Relaxed point defects in SnTeGa2 (I-42d)

Each is one defect in a periodic cell, named by the atoms that it adds and removes. Nearby atoms may have rearranged, and its site needn't be the most stable one. Unless it was free, the lattice is the bulk crystal's, which may come from another functional.

One interstitial Sn atom (Ga24Sn13Te12, charge -2), loosely relaxed in r2SCAN+rVV10:
49
Lattice="3.0801 -9.2404 -6.2116 3.0801 9.2404 -6.2116 9.2404 -3.0801 6.2116" pbc="T T T"
Sn 6.18 -3.137 -9.516
Ga 7.66 -1.494 -8.156
Ga 4.409 1.579 -8.006
Ga 4.683 -4.437 -7.829
Sn 6.713 0.739 -7.266
Sn 3.183 -2.905 -6.321
Sn 9.033 -2.805 -6.311
Sn 8.854 2.699 -6.331
Te 6.164 -6.095 -6.241
Sn 15.32 -3.042 -6.214
Sn 3.253 2.998 -6.193
Ga 10.573 -1.336 -4.791
Te 6.746 -0.526 -4.796
Ga 4.505 -7.67 -4.709
Ga 13.908 -4.612 -4.673
Ga 7.8 -4.495 -4.686
Ga 4.639 4.586 -4.731
Ga 4.426 -1.617 -4.405
Ga 8.01 1.715 -4.039
Te 6.314 -9.305 -3.478
Sn 2.867 -6.135 -3.31
Te 12.126 -3.09 -3.314
Sn 9.189 -6.095 -3.133
Sn 2.997 0.052 -3.022
Te 6.098 -3.271 -2.89
Te 6.164 3.264 -2.913
Sn 9.63 0.094 -2.816
Ga 10.767 -10.937 -1.697
Ga 7.582 -7.633 -1.7
Ga 4.409 -4.903 -1.59
Ga 10.74 -4.653 -1.592
Ga 7.821 -1.421 -1.647
Ga 1.439 -1.402 -1.531
Ga 4.623 1.476 -1.549
Ga 7.686 4.972 -1.425
Ga 11.085 1.609 -1.313
Te 9.244 -9.186 -0.181
Te 3.083 -3.057 -0.099
Sn 6.281 0.036 -0.138
Te 9.247 -3.064 0.03
Te 9.219 3.156 -0.044
Ga 10.914 -7.575 1.301
Ga 7.468 -4.853 1.273
Ga 4.916 -1.603 1.34
Ga 10.903 -1.499 1.545
Ga 7.571 1.597 1.533
Te 9.275 -6.139 3.014
Sn 6.19 -3.208 2.961
Te 9.245 0.058 3.076

One interstitial Sn atom (Ga24Sn13Te12, charge -4), relaxed in r2SCAN+rVV10:
49
Lattice="3.0801 -9.2404 -6.2116 3.0801 9.2404 -6.2116 9.2404 -3.0801 6.2116" pbc="T T T"
Sn 6.232 -3.034 -9.364
Sn 6.063 3.001 -9.189
Ga 7.766 -1.584 -7.808
Ga 4.395 1.705 -7.562
Ga 4.885 -4.325 -7.523
Sn 9.331 -3.04 -6.299
Te 6.216 -6.182 -6.16
Te 6.122 0.008 -6.197
Sn 9.224 3.058 -6.24
Sn 3.182 -3.032 -6.063
Te 12.327 0.019 -6.145
Te 6.139 6.1 -6.149
Ga 4.365 4.572 -4.847
Ga 7.898 -4.644 -4.731
Ga 14.039 -4.546 -4.713
Ga 7.826 1.534 -4.656
Ga 10.604 -1.507 -4.583
Ga 4.55 -7.709 -4.51
Ga 4.397 -1.362 -4.451
Sn 9.307 -6.426 -3.435
Te 6.128 -3.194 -3.295
Te 6.326 3.36 -3.256
Te 6.32 -9.196 -3.085
Te 12.332 -3.101 -3.127
Sn 9.23 0.068 -3
Sn 3.216 0.548 -3.03
Te 12.397 3.049 -3.035
Te 12.149 -8.582 -2.649
Ga 11.015 -5.208 -1.872
Ga 7.989 5.087 -1.764
Ga 7.758 -1.606 -1.555
Ga 1.756 -1.316 -1.639
Ga 7.802 -7.513 -1.546
Ga 4.566 -4.725 -1.54
Ga 11.098 -10.656 -1.417
Ga 10.872 1.415 -1.363
Ga 5.198 1.821 -1.356
Sn 5.22 -0.902 -1.016
Te 9.24 -3.713 -0.486
Te 9.294 3.338 -0.144
Sn 0.189 0.027 0.024
Sn 11.91 -0.322 0.441
Ga 6.858 1.429 0.547
Sn 8.762 -0.479 0.812
Ga 7.672 -4.728 1.527
Ga 10.934 -7.726 1.603
Ga 5.528 -0.695 1.584
Ga 9.59 -2.644 2.2
Sn 6.582 -2.701 2.928

One interstitial Sn atom (Ga24Sn13Te12, charge +1, atomic moments summing to 0.6 μB), relaxed in r2SCAN+rVV10:
49
Lattice="3.0801 -9.2404 -6.2116 3.0801 9.2404 -6.2116 9.2404 -3.0801 6.2116" pbc="T T T"
Sn 6.185 -0.012 -12.363
Sn 6.154 -3.067 -9.282
Te 9.245 -0.004 -9.304
Sn 6.144 3.053 -9.306
Ga 4.619 1.595 -7.773
Ga 4.691 -4.497 -7.681
Ga 7.698 -1.624 -7.748
Te 6.184 -6.18 -6.189
Sn 3.096 -3.083 -6.209
Sn 9.226 -3.05 -6.203
Te 6.174 0.02 -6.198
Te 12.326 -0.017 -6.189
Sn 3.158 3.127 -6.231
Ga 7.822 -4.633 -4.677
Ga 4.533 -1.538 -4.682
Ga 4.535 -7.698 -4.621
Ga 13.973 -4.603 -4.601
Ga 10.681 -1.548 -4.642
Ga 7.79 1.606 -4.638
Ga 4.524 4.695 -4.63
Te 6.076 -3.182 -3.187
Te 12.294 -3.089 -3.099
Sn 9.233 0.022 -3.141
Te 6.182 3.167 -3.109
Sn 9.158 -6.12 -3.03
Sn 3.235 -0.054 -3.001
Ga 7.552 -1.498 -1.703
Ga 10.942 1.586 -1.718
Ga 4.694 1.55 -1.565
Ga 7.706 4.849 -1.572
Ga 10.801 -10.919 -1.467
Ga 7.69 -7.646 -1.513
Ga 4.593 -4.774 -1.524
Ga 10.808 -4.752 -1.549
Ga 1.591 -1.398 -1.483
Te 9.241 3.214 -0.061
Sn 6.184 -6.161 -0.003
Te 3.103 -3.088 0.011
Te 9.265 -3.102 -0.018
Sn 6.087 -0.012 -0.01
Sn 9.256 0.045 0.032
Ga 10.93 -7.722 1.533
Ga 7.595 -4.589 1.53
Ga 4.717 -1.555 1.597
Ga 11.051 -1.57 1.712
Ga 7.52 1.601 1.658
Te 9.371 -6.037 2.994
Sn 6.22 -3.044 3.104
Te 9.266 -0.013 3.291

One interstitial Sn atom (Ga24Sn13Te12, charge +3, atomic moments summing to 0.6 μB), relaxed in r2SCAN+rVV10:
49
Lattice="3.0801 -9.2404 -6.2116 3.0801 9.2404 -6.2116 9.2404 -3.0801 6.2116" pbc="T T T"
Sn 6.096 -3.133 -9.59
Sn 6.158 2.955 -9.334
Ga 7.747 -1.856 -8.055
Ga 4.703 -4.547 -7.898
Ga 4.491 1.43 -7.944
Sn 5.466 -0.825 -6.853
Sn 3.184 -2.979 -6.422
Te 6.197 -6.074 -6.223
Sn 9.349 2.988 -6.172
Sn 9.165 -2.868 -6.146
Ga 13.924 -4.506 -4.77
Ga 10.636 -1.234 -4.799
Ga 4.574 4.587 -4.841
Ga 4.596 -7.67 -4.716
Ga 7.867 -4.598 -4.67
Ga 7.932 2.016 -4.264
Ga 4.267 -2.049 -4.177
Te 6.095 0.032 -4.184
Te 12.103 -3.03 -3.351
Te 6.153 -9.248 -3.155
Sn 9.244 -6.219 -3.153
Sn 3.053 0.103 -3.076
Sn 9.266 0.056 -3.004
Te 6.156 -3.417 -2.895
Te 6.122 3.431 -2.902
Ga 10.894 -10.892 -1.672
Ga 10.702 -4.657 -1.651
Ga 7.729 -7.667 -1.587
Ga 7.643 -1.491 -1.596
Ga 1.548 -1.556 -1.53
Ga 4.669 1.54 -1.52
Ga 10.84 1.612 -1.526
Ga 4.548 -4.994 -1.402
Ga 7.732 4.992 -1.425
Sn 12.362 -0.052 -0.159
Te 9.384 -9.209 -0.109
Sn 6.205 0.036 -0.051
Sn 0.095 0.057 -0.068
Te 3.173 -3.103 -0.036
Te 9.249 -3.07 -0.027
Te 9.246 3.18 -0.05
Ga 10.914 -1.523 1.433
Ga 11 -7.691 1.526
Ga 7.603 -4.573 1.522
Ga 4.773 -1.482 1.52
Ga 7.656 1.566 1.49
Te 9.29 -6.136 2.995
Te 9.293 0.011 3
Sn 6.18 -3.028 3.07

One interstitial Sn atom (Ga24Sn13Te12, charge -1, atomic moments summing to 0.5 μB), loosely relaxed in r2SCAN+rVV10:
49
Lattice="3.0801 -9.2404 -6.2116 3.0801 9.2404 -6.2116 9.2404 -3.0801 6.2116" pbc="T T T"
Sn 6.192 -2.996 -9.39
Ga 7.779 -1.41 -8.041
Ga 4.452 1.737 -7.921
Ga 4.682 -4.435 -7.816
Sn 6.747 0.817 -7.156
Te 6.161 -6.119 -6.272
Sn 9.097 -2.876 -6.283
Sn 9.047 2.817 -6.316
Sn 15.323 -3.056 -6.235
Sn 3.155 3.093 -6.148
Ga 10.63 -1.403 -4.76
Te 6.713 -0.668 -4.809
Ga 4.51 -7.68 -4.742
Ga 7.779 -4.547 -4.707
Ga 4.559 4.679 -4.661
Ga 13.905 -4.565 -4.644
Ga 4.356 -1.676 -4.404
Ga 7.924 1.655 -4.216
Te 6.334 -9.263 -3.478
Sn 2.899 -6.126 -3.345
Sn 9.233 -6.103 -3.174
Te 12.205 -3.027 -3.211
Sn 2.986 0.038 -3.034
Te 6.152 3.228 -2.995
Te 6.077 -3.317 -2.914
Sn 9.549 0.083 -2.902
Ga 10.798 -10.911 -1.706
Ga 7.659 -7.633 -1.725
Ga 7.791 -1.463 -1.674
Ga 4.427 -4.945 -1.578
Ga 10.759 -4.659 -1.614
Ga 4.63 1.461 -1.582
Ga 1.445 -1.423 -1.54
Ga 7.679 4.9 -1.47
Ga 10.974 1.597 -1.371
Te 9.239 -9.232 -0.183
Sn 6.276 0.017 -0.165
Sn 12.375 -6.033 -0.113
Te 3.067 -3.099 -0.099
Te 9.222 -3.102 0.002
Te 9.229 3.172 -0.026
Ga 10.869 -7.605 1.29
Ga 4.881 -1.602 1.304
Ga 7.495 -4.771 1.411
Ga 10.87 -1.532 1.537
Ga 7.584 1.57 1.498
Te 9.263 -6.16 3.017
Sn 6.154 -3.141 2.988
Te 9.261 0.071 3.06

One interstitial Sn atom (Ga24Sn13Te12, charge -3, atomic moments summing to 0.6 μB), loosely relaxed in r2SCAN+rVV10:
49
Lattice="3.0801 -9.2404 -6.2116 3.0801 9.2404 -6.2116 9.2404 -3.0801 6.2116" pbc="T T T"
Sn 6.212 -3.085 -9.351
Te 9.279 0.028 -9.243
Sn 6.016 2.99 -9.231
Ga 7.679 -1.604 -7.758
Ga 4.344 1.67 -7.616
Ga 4.888 -4.432 -7.536
Sn 9.28 -3.07 -6.276
Te 6.289 -6.289 -6.183
Te 6.088 0.02 -6.187
Sn 9.215 3.087 -6.206
Te 6.152 6.118 -6.196
Sn 3.172 -3.085 -6.109
Te 12.279 -0.013 -6.138
Ga 4.373 4.606 -4.879
Ga 7.925 -4.76 -4.728
Ga 14.024 -4.584 -4.668
Ga 10.579 -1.544 -4.568
Ga 7.832 1.51 -4.633
Ga 4.518 -7.726 -4.524
Ga 4.423 -1.432 -4.502
Sn 9.323 -6.604 -3.468
Te 6.107 -3.28 -3.326
Te 6.314 3.381 -3.324
Te 12.285 -3.168 -3.14
Sn 9.209 0.018 -2.95
Sn 3.415 0.404 -2.903
Te 12.167 -8.721 -2.622
Ga 10.933 -5.25 -1.876
Ga 7.89 5.207 -1.88
Ga 7.635 -1.702 -1.653
Ga 1.742 -1.327 -1.622
Ga 7.742 -7.543 -1.52
Ga 4.523 -4.776 -1.546
Ga 10.923 1.457 -1.451
Ga 11.003 -10.77 -1.392
Ga 5.38 1.811 -1.343
Sn 5.276 -0.918 -0.625
Te 9.246 -3.619 -0.532
Te 9.376 3.481 -0.354
Sn 0.165 -0.029 0.041
Sn 11.927 -0.269 0.393
Ga 7.265 1.691 0.376
Sn 8.888 -0.467 0.799
Ga 7.628 -4.565 1.449
Ga 10.891 -7.716 1.584
Ga 5.645 -0.14 1.884
Ga 9.563 -2.593 2.497
Sn 6.468 -2.548 2.819
Te 9.303 -6.108 3.085

One interstitial Ga atom (Ga25Sn12Te12, charge +3), relaxed in r2SCAN+rVV10:
49
Lattice="3.0801 -9.2404 -6.2116 3.0801 9.2404 -6.2116 9.2404 -3.0801 6.2116" pbc="T T T"
Sn 6.365 -3.107 -9.207
Ga 4.647 1.598 -7.891
Ga 4.653 -4.582 -7.745
Ga 7.7 -1.432 -7.647
Te 6.172 -6.209 -6.204
Sn 3.101 -3.083 -6.226
Sn 9.168 -3.068 -6.202
Te 12.306 0.016 -6.189
Te 6.098 0.101 -6.148
Ga 7.769 -4.637 -4.659
Ga 13.997 -4.636 -4.711
Ga 10.701 -1.584 -4.679
Ga 4.652 4.587 -4.687
Ga 4.482 -7.66 -4.627
Ga 4.534 -1.592 -4.646
Ga 7.882 1.554 -4.64
Te 6.137 -9.181 -3.106
Sn 9.231 -6.159 -3.117
Sn 3.079 -6.058 -3.104
Te 12.321 -3.152 -3.111
Te 6.159 -3.102 -3.095
Sn 3.083 -0.053 -3.091
Sn 9.239 -0.092 -3.105
Te 6.167 3.012 -3.106
Ga 7.535 4.843 -1.701
Ga 10.776 -4.775 -1.562
Ga 10.703 1.489 -1.627
Ga 7.704 -7.582 -1.547
Ga 4.639 -4.72 -1.504
Ga 1.56 -1.493 -1.547
Ga 7.709 -1.498 -1.534
Ga 4.619 1.383 -1.549
Ga 10.681 -10.968 -1.406
Te 9.133 3.197 -0.131
Sn 6.197 -6.147 0.006
Te 9.265 -3.12 -0.027
Te 3.143 -3.048 0.011
Sn 0.087 -0.004 0.001
Sn 6.181 -0.025 -0.027
Sn 12.333 0.011 -0.028
Ga 10.85 -7.665 1.547
Ga 10.897 -1.626 1.545
Ga 7.552 1.551 1.519
Ga 7.594 -4.593 1.552
Ga 4.718 -1.472 1.586
Ga 10.854 1.643 1.565
Te 9.224 -6.132 3.108
Sn 6.165 -3.038 3.079
Te 9.179 -0.078 3.111

Te in place of one Ga atom (Ga23Sn12Te13, charge +3), relaxed in r2SCAN+rVV10:
48
Lattice="3.0801 -9.2404 -6.2116 3.0801 9.2404 -6.2116 9.2404 -3.0801 6.2116" pbc="T T T"
Sn 6.22 -3.182 -9.326
Sn 6.104 3.02 -9.276
Te 9.317 -0.459 -8.98
Ga 4.257 -4.325 -7.997
Ga 4.623 1.506 -7.72
Ga 7.533 -1.855 -7.527
Te 6.172 -5.698 -6.658
Sn 15.383 -3.07 -6.207
Sn 3.151 3.071 -6.219
Sn 9.414 -3.134 -6.137
Te 6.17 -0.032 -6.111
Te 4.982 -7.697 -4.652
Ga 7.684 -4.533 -4.707
Ga 7.894 1.538 -4.664
Ga 4.623 4.563 -4.672
Ga 4.431 -1.496 -4.643
Ga 10.724 -1.519 -4.569
Ga 13.954 -4.581 -4.524
Sn 9.144 -6.2 -3.217
Te 6.054 -3.067 -3.125
Sn 3.017 0.051 -3.092
Te 6.257 3.083 -3.128
Te 12.258 -3.152 -3.01
Sn 9.228 0.008 -3.042
Ga 7.626 -7.668 -1.583
Ga 7.57 -1.393 -1.579
Ga 10.861 1.416 -1.564
Ga 4.563 1.568 -1.632
Ga 7.783 4.725 -1.597
Ga 10.766 -10.795 -1.537
Ga 4.631 -4.774 -1.541
Ga 10.519 -4.716 -1.544
Ga 1.587 -1.448 -1.5
Te 9.242 -9.205 0.012
Sn 6.211 -6.152 -0.005
Sn 12.19 -6.031 -0.027
Te 3.131 -3.1 0.012
Te 9.141 -2.996 -0.029
Sn 6.038 0.106 -0.038
Te 9.36 3.13 -0.009
Ga 7.585 1.619 1.405
Ga 10.941 -7.734 1.492
Ga 10.878 -1.537 1.489
Ga 7.702 -4.674 1.554
Ga 4.836 -1.604 1.565
Te 9.138 0.022 2.957
Te 9.34 -6.189 3.13
Sn 6.302 -3.133 3.105

Te in place of one Sn atom (Ga64Sn31Te33, charge +2), relaxed in r2SCAN+rVV10:
128
Lattice="12.3205 12.3205 0 -12.3205 12.3205 0 0 12.3205 12.4232" pbc="T T T"
Sn -6.16 6.165 0.007
Sn 0 6.191 0.004
Sn 6.163 6.167 0.001
Te -3.078 9.239 0.003
Te 3.076 9.236 0.002
Sn -6.131 12.324 0.004
Sn 0.002 12.326 0.004
Sn 6.135 12.326 0.004
Te -3.076 15.392 0.003
Te 3.08 15.39 0.002
Te 9.235 15.399 0.028
Sn 0.002 18.454 0.005
Te 3.077 21.55 0.017
Te 0.001 24.636 0.001
Ga -1.439 4.666 1.548
Ga -7.563 10.78 1.54
Ga 4.731 16.93 1.541
Ga 1.438 19.973 1.549
Ga -4.732 7.708 1.552
Ga 1.436 7.709 1.565
Ga -1.428 10.783 1.551
Ga 4.716 10.775 1.554
Ga -4.716 13.863 1.565
Ga 1.431 13.855 1.558
Ga 7.561 13.856 1.551
Ga -7.585 16.947 1.571
Ga -1.436 16.927 1.56
Ga -4.735 20.01 1.584
Ga -10.83 13.987 1.654
Ga -1.496 22.981 1.658
Te 3.076 6.159 3.11
Sn -0.002 9.25 3.107
Sn 6.148 9.247 3.107
Te -9.24 12.308 3.082
Te -3.077 12.314 3.11
Te 3.079 12.312 3.11
Te 9.239 12.332 3.096
Sn -6.151 15.405 3.108
Sn 0.004 15.402 3.107
Sn 6.157 15.411 3.114
Te -3.073 18.472 3.112
Te 3.092 18.469 3.106
Te 9.228 18.486 3.115
Sn 0.088 21.535 3.147
Sn 6.161 21.565 3.115
Sn 12.234 15.439 3.151
Ga -1.532 7.809 4.658
Ga -4.62 10.679 4.66
Ga 1.544 10.667 4.654
Ga -7.692 13.985 4.663
Ga -1.542 13.973 4.652
Ga 4.62 13.961 4.657
Ga -10.765 16.831 4.663
Ga -4.62 16.831 4.666
Ga 1.538 16.831 4.653
Ga 7.7 16.831 4.662
Ga -7.697 20.127 4.668
Ga -1.548 20.132 4.664
Ga 4.622 20.132 4.662
Ga -4.628 22.966 4.667
Ga 1.565 23.021 4.696
Ga -1.558 26.269 4.706
Sn -3.085 9.236 6.203
Sn 3.08 9.249 6.209
Te 0.003 12.315 6.206
Sn -3.075 15.402 6.209
Sn 3.092 15.42 6.201
Sn 9.228 15.417 6.231
Te -6.16 18.47 6.213
Te 0.004 18.474 6.205
Te 6.162 18.476 6.214
Sn -3.073 21.568 6.222
Sn 3.094 21.563 6.225
Te -6.163 24.635 6.218
Te 0 24.635 6.224
Te 6.161 24.634 6.218
Sn 3.078 27.72 6.217
Te -0.001 30.79 6.213
Ga -1.618 10.756 7.736
Ga 1.628 13.882 7.725
Ga -4.507 13.867 7.758
Ga -7.803 16.933 7.765
Ga 4.513 16.942 7.771
Ga -1.669 16.95 7.765
Ga -10.647 20.009 7.757
Ga -4.514 20.016 7.753
Ga 1.642 20.022 7.761
Ga 7.811 20.021 7.764
Ga -7.803 23.079 7.773
Ga -1.648 23.094 7.781
Ga 4.513 23.105 7.779
Ga -4.511 26.172 7.769
Ga 1.653 26.184 7.772
Ga -1.638 29.258 7.778
Sn 3.122 12.415 9.276
Te 0.015 15.396 9.334
Sn -3.08 18.499 9.32
Sn 3.085 18.494 9.311
Sn 9.239 18.487 9.315
Te 6.157 21.546 9.323
Te -6.151 21.556 9.321
Te 0.002 21.553 9.321
Sn -3.074 24.65 9.321
Sn 3.076 24.644 9.322
Sn 9.211 24.559 9.282
Te -6.147 27.729 9.32
Te 0.002 27.713 9.323
Te 6.163 27.705 9.318
Sn 3.084 30.793 9.318
Te -0.003 33.87 9.342
Ga -1.662 13.82 10.773
Ga -4.627 17.058 10.85
Ga -10.654 23.154 10.765
Ga 1.538 17.085 10.877
Ga -7.693 19.904 10.853
Ga -1.545 19.922 10.87
Ga 4.613 19.911 10.882
Ga -4.606 23.207 10.866
Ga 1.537 23.212 10.874
Ga 7.66 23.202 10.886
Ga -7.649 26.08 10.882
Ga -1.535 26.07 10.875
Ga 4.611 26.075 10.865
Ga -4.608 29.375 10.884
Ga 1.549 29.36 10.868
Ga -1.533 32.199 10.885
Te 3.085 15.396 12.397
Te 9.241 21.549 12.413

Sn in place of one Ga atom (Ga63Sn33Te32, charge +1), relaxed in r2SCAN+rVV10:
128
Lattice="12.3205 12.3205 0 -12.3205 12.3205 0 0 12.3205 12.4232" pbc="T T T"
Sn -6.163 6.167 0.002
Te -3.081 9.234 0.001
Te 3.081 9.237 0.001
Te 9.232 9.23 -0.001
Sn -6.141 12.328 -0.001
Sn 0.001 12.328 0.004
Sn 6.155 12.326 -0.001
Te -3.08 15.395 0.001
Te 3.075 15.396 0.002
Te 9.231 15.401 0.006
Sn -0.004 18.485 0.001
Ga -1.457 4.659 1.524
Ga -7.56 10.75 1.516
Ga -1.43 10.782 1.548
Ga 4.728 16.94 1.546
Ga -4.733 7.7 1.551
Ga 1.432 7.713 1.559
Ga 4.728 10.782 1.553
Sn -10.914 13.871 1.559
Ga -4.721 13.861 1.561
Ga 1.427 13.861 1.559
Ga 7.58 13.858 1.557
Ga -1.432 16.94 1.551
Ga -7.555 16.974 1.584
Ga -4.731 20.022 1.564
Ga 1.429 20.01 1.558
Ga -1.456 23.064 1.579
Te 3.075 6.16 3.108
Sn -6.156 9.238 3.11
Sn 6.155 9.247 3.105
Sn -0.002 9.253 3.107
Te -3.08 12.313 3.106
Te 3.079 12.316 3.106
Sn -6.147 15.404 3.113
Sn -0.004 15.407 3.105
Sn 6.156 15.408 3.105
Te -3.081 18.476 3.106
Te 3.078 18.472 3.105
Te 9.231 18.489 3.113
Sn 0.001 21.548 3.116
Te -3.09 24.627 3.107
Sn 12.204 15.518 3.231
Te 3.139 24.563 3.17
Ga -1.54 7.823 4.661
Ga -4.623 10.674 4.658
Ga 1.543 10.672 4.657
Ga -7.678 13.996 4.69
Ga -1.544 13.975 4.655
Ga 4.619 13.97 4.657
Ga -4.615 16.838 4.664
Ga 1.533 16.831 4.657
Ga 7.699 16.827 4.655
Ga -10.752 16.865 4.704
Ga -7.698 20.135 4.664
Ga -1.55 20.125 4.669
Ga 4.616 20.128 4.655
Ga -4.629 22.978 4.669
Ga 1.516 22.958 4.696
Ga -1.58 26.244 4.702
Sn 3.079 9.247 6.209
Sn -3.085 9.25 6.214
Te -0.005 12.314 6.204
Sn -3.078 15.408 6.211
Sn 3.08 15.41 6.205
Sn 9.228 15.415 6.23
Te -6.162 18.474 6.213
Te -0.002 18.475 6.212
Te 6.161 18.474 6.208
Te 12.313 18.489 6.225
Sn -3.084 21.563 6.22
Sn 3.092 21.557 6.228
Te -6.161 24.636 6.21
Te -0.001 24.631 6.226
Te 6.16 24.634 6.215
Sn 3.082 27.724 6.238
Ga 1.646 13.858 7.743
Ga -1.651 10.784 7.763
Ga -4.515 13.866 7.751
Ga -7.801 16.944 7.779
Ga -1.657 16.947 7.764
Ga 4.511 16.938 7.763
Ga -10.66 20.019 7.76
Ga -4.514 20.018 7.765
Ga 1.64 20.018 7.76
Ga 7.809 20.021 7.762
Ga -7.801 23.092 7.759
Ga -1.657 23.091 7.778
Ga 4.51 23.107 7.777
Ga -4.513 26.169 7.766
Ga 1.645 26.183 7.779
Ga -1.648 29.262 7.779
Sn -3.097 12.324 9.302
Sn 3.085 12.331 9.292
Te 0.004 15.398 9.307
Sn -9.242 18.484 9.32
Sn -3.082 18.488 9.318
Sn 3.092 18.5 9.305
Sn 9.237 18.491 9.319
Te 12.318 21.547 9.305
Te -6.162 21.552 9.319
Te 0.001 21.554 9.321
Te 6.161 21.555 9.319
Sn -3.078 24.646 9.322
Sn 3.078 24.648 9.326
Te -6.151 27.72 9.312
Te -0.003 27.718 9.327
Te 6.162 27.712 9.32
Ga -1.582 13.797 10.83
Ga 1.519 17.086 10.836
Ga -10.752 23.182 10.826
Ga -7.667 26.043 10.838
Ga -4.628 17.06 10.864
Ga -7.699 19.905 10.866
Ga -1.548 19.917 10.866
Ga 4.621 19.915 10.874
Ga -4.615 23.202 10.865
Ga 1.537 23.213 10.875
Ga 7.695 23.215 10.87
Ga -1.54 26.069 10.875
Ga 4.616 26.077 10.873
Ga -4.616 29.373 10.875
Ga 1.54 29.373 10.874
Ga -1.54 32.231 10.872
Te 3.155 15.463 12.349
Sn 12.211 24.541 12.309
Sn 0.006 18.506 12.419
Sn 6.169 18.498 12.421
Te 3.076 33.868 12.42

Ga in place of one Sn atom (Ga65Sn31Te32, charge -1), relaxed in r2SCAN+rVV10:
128
Lattice="12.3205 12.3205 0 -12.3205 12.3205 0 0 12.3205 12.4232" pbc="T T T"
Te 3.048 3.063 0.011
Sn -6.161 6.17 0.001
Sn 6.159 6.169 0
Te -3.09 9.238 0
Te 3.079 9.232 -0.001
Te -9.258 9.262 0
Sn -6.184 12.334 0
Sn -0.001 12.331 0
Sn 6.181 12.329 0.001
Te 3.081 15.396 0.001
Sn 0.002 18.515 0
Te -3.058 21.577 0
Ga -1.327 23.219 1.433
Ga -1.435 4.595 1.545
Ga -1.429 10.78 1.549
Ga 4.737 10.787 1.543
Ga -10.979 13.74 1.457
Ga -7.604 16.928 1.526
Ga -1.426 16.958 1.54
Ga -4.718 20.039 1.534
Ga -4.734 7.696 1.568
Ga 1.426 7.686 1.555
Ga -7.608 10.783 1.557
Ga -4.736 13.856 1.553
Ga 1.428 13.862 1.564
Ga 7.613 13.86 1.566
Ga 4.737 16.942 1.556
Ga 1.443 20.04 1.566
Sn 0.001 9.244 3.105
Sn -6.165 9.253 3.102
Sn 6.168 9.254 3.1
Te -3.082 12.313 3.111
Te 3.083 12.316 3.113
Sn -12.296 15.364 3.054
Sn -6.168 15.409 3.099
Sn -0.004 15.419 3.105
Sn 6.166 15.402 3.104
Te -9.236 18.469 3.106
Te -3.078 18.49 3.102
Te 3.085 18.472 3.115
Te 9.248 18.471 3.106
Sn -0.017 21.618 3.054
Te -3.057 24.628 3.091
Te 3.069 24.64 3.103
Ga -10.793 16.801 4.631
Ga -4.618 16.83 4.65
Ga -1.526 20.175 4.628
Ga -4.615 23.016 4.648
Ga 1.543 22.983 4.64
Ga -1.543 26.308 4.632
Ga -1.539 7.813 4.664
Ga -4.625 10.663 4.666
Ga 1.533 10.671 4.666
Ga -7.701 13.958 4.65
Ga -1.537 13.979 4.662
Ga 4.622 13.987 4.668
Ga 1.536 16.836 4.669
Ga 7.7 16.832 4.657
Ga -7.702 20.145 4.654
Ga 4.623 20.138 4.659
Sn -3.078 9.248 6.218
Sn 3.074 9.247 6.221
Te -6.144 12.321 6.223
Te -0.008 12.317 6.222
Te 6.143 12.312 6.22
Sn -9.238 15.406 6.202
Sn -3.077 15.415 6.217
Sn 3.072 15.407 6.222
Sn 9.241 15.404 6.203
Te -6.163 18.476 6.21
Te -0.008 18.496 6.202
Te 6.157 18.474 6.213
Sn -3.083 21.576 6.202
Sn 3.082 21.576 6.207
Te -0.002 24.64 6.198
Te 0 30.782 6.201
Ga 1.661 20.02 7.749
Ga -4.516 26.183 7.749
Ga -1.663 10.774 7.791
Ga -4.478 13.856 7.784
Ga 1.654 13.866 7.783
Ga -7.818 16.939 7.773
Ga -1.63 16.936 7.777
Ga 4.51 16.935 7.773
Ga -10.694 20.029 7.767
Ga -4.505 20.027 7.761
Ga 7.809 20.021 7.76
Ga -7.842 23.112 7.798
Ga -1.648 23.103 7.762
Ga 4.518 23.101 7.766
Ga 1.649 26.181 7.752
Ga -1.662 29.263 7.764
Te -6.151 15.4 9.32
Te -0.009 15.383 9.332
Sn -9.245 18.5 9.317
Sn -3.08 18.483 9.316
Sn 3.075 18.483 9.316
Sn 9.242 18.494 9.317
Te -12.316 21.575 9.331
Te -6.168 21.554 9.322
Te 0.004 21.553 9.315
Te 6.165 21.557 9.319
Sn -3.087 24.648 9.31
Sn 3.085 24.654 9.313
Te -6.163 27.709 9.32
Te 0.001 27.72 9.317
Sn -3.041 12.35 9.359
Sn -9.29 24.628 9.363
Ga -4.604 17.047 10.889
Ga 1.54 17.039 10.863
Ga -7.719 19.924 10.891
Ga -1.541 19.908 10.873
Ga 4.622 19.906 10.861
Ga -4.634 23.226 10.872
Ga 1.544 23.22 10.866
Ga 7.723 23.211 10.867
Ga -7.733 26.08 10.871
Ga -1.546 26.071 10.866
Ga 4.631 26.068 10.873
Ga -4.625 29.381 10.86
Ga 1.538 29.387 10.875
Ga -1.545 32.252 10.861
Ga -1.432 13.654 10.968
Ga -10.895 23.31 10.979
Ga 0.004 12.341 12.417
Te -3.065 15.371 12.412
Sn -0.004 18.472 12.421
Te -3.085 27.722 12.422
